Relaxed structures from a DFT study of the reaction MoF2* → MoF* + F* on Mo(110) precovered with 3.6 F per nm²

They can include metastable forms and reference structures, such as a clean host or a free molecule. Learned potentials proposed many of the starting structures, and made any amorphous part.

A slab (F4Mo64), relaxed in rev-vdW-DF2 with the first 32 atoms held:
68
Lattice="10.9074 0 0 -3.6358 10.2836 0 0 0 22.5" pbc="T T F"
Mo 0 0 6
Mo 2.727 0 6
Mo 5.454 0 6
Mo 8.181 0 6
Mo -0.909 2.571 6
Mo 1.818 2.571 6
Mo 4.545 2.571 6
Mo 7.272 2.571 6
Mo -1.818 5.142 6
Mo 0.909 5.142 6
Mo 3.636 5.142 6
Mo 6.363 5.142 6
Mo -2.727 7.713 6
Mo 0 7.713 6
Mo 2.727 7.713 6
Mo 5.454 7.713 6
Mo 0.909 1.285 8.226
Mo 3.636 1.285 8.226
Mo 6.363 1.285 8.226
Mo 9.089 1.285 8.226
Mo 0 3.856 8.226
Mo 2.727 3.856 8.226
Mo 5.454 3.856 8.226
Mo 8.181 3.856 8.226
Mo -0.909 6.427 8.226
Mo 1.818 6.427 8.226
Mo 4.545 6.427 8.226
Mo 7.272 6.427 8.226
Mo -1.818 8.998 8.226
Mo 0.909 8.998 8.226
Mo 3.636 8.998 8.226
Mo 6.363 8.998 8.226
Mo 8.179 0.006 10.443
Mo 3.638 5.136 10.443
Mo 2.708 0.001 10.456
Mo 10.894 0.008 10.482
Mo -0.901 2.573 10.464
Mo 1.81 2.569 10.463
Mo 4.538 2.57 10.452
Mo 7.279 2.572 10.452
Mo -1.8 5.141 10.456
Mo 0.923 5.134 10.482
Mo 6.363 5.156 10.464
Mo 0.019 7.698 10.472
Mo 2.738 7.701 10.485
Mo 5.443 7.725 10.485
Mo 8.161 7.728 10.472
Mo 1.817 10.27 10.464
Mo 3.675 1.273 12.584
Mo 6.365 1.307 12.581
Mo 9.034 1.292 12.604
Mo 0.853 1.352 12.633
Mo 0.056 3.79 12.633
Mo 2.782 3.85 12.604
Mo 5.45 3.834 12.581
Mo 8.14 3.869 12.584
Mo 7.38 6.343 12.628
Mo 4.541 6.396 12.637
Mo -1.01 6.491 12.63
Mo -1.717 8.934 12.629
Mo 3.639 9.028 12.637
Mo 0.8 9.081 12.628
Mo 1.973 6.34 12.665
Mo 6.206 9.086 12.665
F 0.26 5.621 14.083
F 6.119 7.227 14.095
F 2.061 8.198 14.095
F -2.99 9.803 14.082
